Relaxed structures: GaAs/In0.1875Ga0.8125As0.625P0.375 on In0.1875Ga0.8125P(001)

Each layer is strained to the substrate's lattice, and an alloy is one quasirandom cell.

Bulk In0.1875Ga0.8125As0.625P0.375, strained in its (001) plane (10 As, 13 Ga, 3 In and 6 P atoms), relaxed in r2SCAN+rVV10:
32
Lattice="7.805 0 0 0 7.805 0 0 0 11.5494" pbc="T T T"
Ga 7.794 3.898 0.622
In 7.8 7.802 0.638
In 3.907 0.052 0.69
Ga 3.911 3.854 0.675
As 1.949 3.886 2.108
As 5.855 3.886 2.112
As 1.934 0.014 2.327
As 5.872 0.014 2.324
Ga 1.975 5.795 3.634
Ga 5.836 5.798 3.616
Ga 1.92 2.01 3.682
Ga 5.887 2.009 3.663
P 7.794 2.063 5.017
As 7.797 5.748 5.017
As 3.918 1.966 5.107
As 3.919 5.84 5.111
In 7.765 0.047 6.503
Ga 7.758 3.857 6.505
Ga 3.946 0.003 6.572
Ga 3.951 3.9 6.559
As 1.935 3.887 7.91
P 5.87 3.887 7.918
As 2.02 0.013 8.048
P 5.784 0.012 8.046
Ga 5.884 5.808 9.307
Ga 1.962 2.005 9.428
Ga 5.839 1.997 9.353
Ga 1.913 5.802 9.383
P 7.788 2.039 10.718
P 3.918 2.055 10.737
As 3.917 5.757 10.744
P 7.784 5.761 10.717

A superlattice of the two layers (41 As, 43 Ga, 5 In and 7 P atoms), relaxed in r2SCAN:
96
Lattice="7.805 0 0 0 7.805 0 0 0 34.624" pbc="T T T"
Ga 0.003 0.037 0.689
Ga 3.899 0.002 0.712
Ga 0.003 3.863 0.744
Ga 3.899 3.897 0.772
As 1.945 0.007 2.148
As 5.86 0.006 2.142
As 1.944 3.894 2.187
As 5.861 3.894 2.181
Ga 1.953 1.941 3.609
Ga 5.855 1.941 3.604
Ga 1.942 5.862 3.592
Ga 5.865 5.862 3.588
As 0 1.946 5.04
As 3.905 1.946 5.039
As 0 5.856 5.037
As 3.905 5.856 5.019
Ga 0.002 3.902 6.471
Ga 3.905 3.906 6.465
Ga 0.002 7.803 6.472
Ga 3.905 7.798 6.465
As 1.955 3.903 7.908
As 5.854 3.903 7.908
As 1.955 7.803 7.899
As 5.854 7.803 7.899
Ga 1.955 1.943 9.338
Ga 5.855 1.943 9.337
Ga 1.955 5.86 9.34
Ga 5.855 5.86 9.339
As 0.002 1.94 10.773
As 3.905 1.938 10.774
As 0.002 5.866 10.77
As 3.906 5.866 10.776
Ga 3.906 0 12.235
Ga 0.001 3.906 12.182
Ga 3.906 3.901 12.183
Ga 0.001 7.803 12.23
As 1.953 3.904 13.604
As 5.856 3.905 13.61
As 1.951 7.803 13.676
As 5.859 7.803 13.681
Ga 1.947 1.984 15.071
Ga 5.862 1.984 15.078
Ga 1.956 5.82 15.078
Ga 5.852 5.821 15.086
As 0.006 2.038 16.511
As 3.9 2.029 16.49
As 0.005 5.766 16.508
As 3.9 5.779 16.516
Ga 3.898 3.89 18.021
In 3.894 0.015 18.079
Ga 0.007 3.905 18.052
In 0.009 7.802 18.066
As 1.97 3.898 19.506
As 5.837 3.896 19.482
As 1.946 0.013 19.74
As 5.86 0.013 19.711
Ga 5.873 2.016 21.038
Ga 1.976 5.796 21.037
Ga 5.83 5.798 21.001
Ga 1.93 2.019 21.07
P 7.788 2.07 22.384
As 7.79 5.747 22.399
As 3.918 1.969 22.493
As 3.921 5.841 22.499
Ga 3.945 0.006 23.948
In 7.764 0.053 23.871
Ga 3.95 3.901 23.938
Ga 7.755 3.856 23.88
As 1.934 3.888 25.278
P 5.868 3.887 25.287
As 2.02 0.016 25.418
P 5.782 0.015 25.414
Ga 5.835 1.999 26.715
Ga 1.916 5.802 26.747
Ga 5.88 5.808 26.666
Ga 1.964 2.008 26.793
P 7.783 2.04 28.065
P 3.919 2.064 28.101
As 3.92 5.748 28.11
P 7.78 5.759 28.063
Ga 7.788 3.897 29.506
In 7.79 7.8 29.521
In 3.913 0.052 29.585
Ga 3.916 3.852 29.604
As 1.921 3.882 30.999
As 5.882 3.882 31.028
As 1.926 0.013 31.19
As 5.875 0.014 31.216
Ga 1.944 5.804 32.496
Ga 5.858 5.806 32.514
Ga 1.886 1.995 32.551
Ga 5.915 1.995 32.571
As 3.896 1.98 33.931
As 0.004 5.824 33.945
As 3.897 5.82 33.935
P 0.004 1.979 33.966
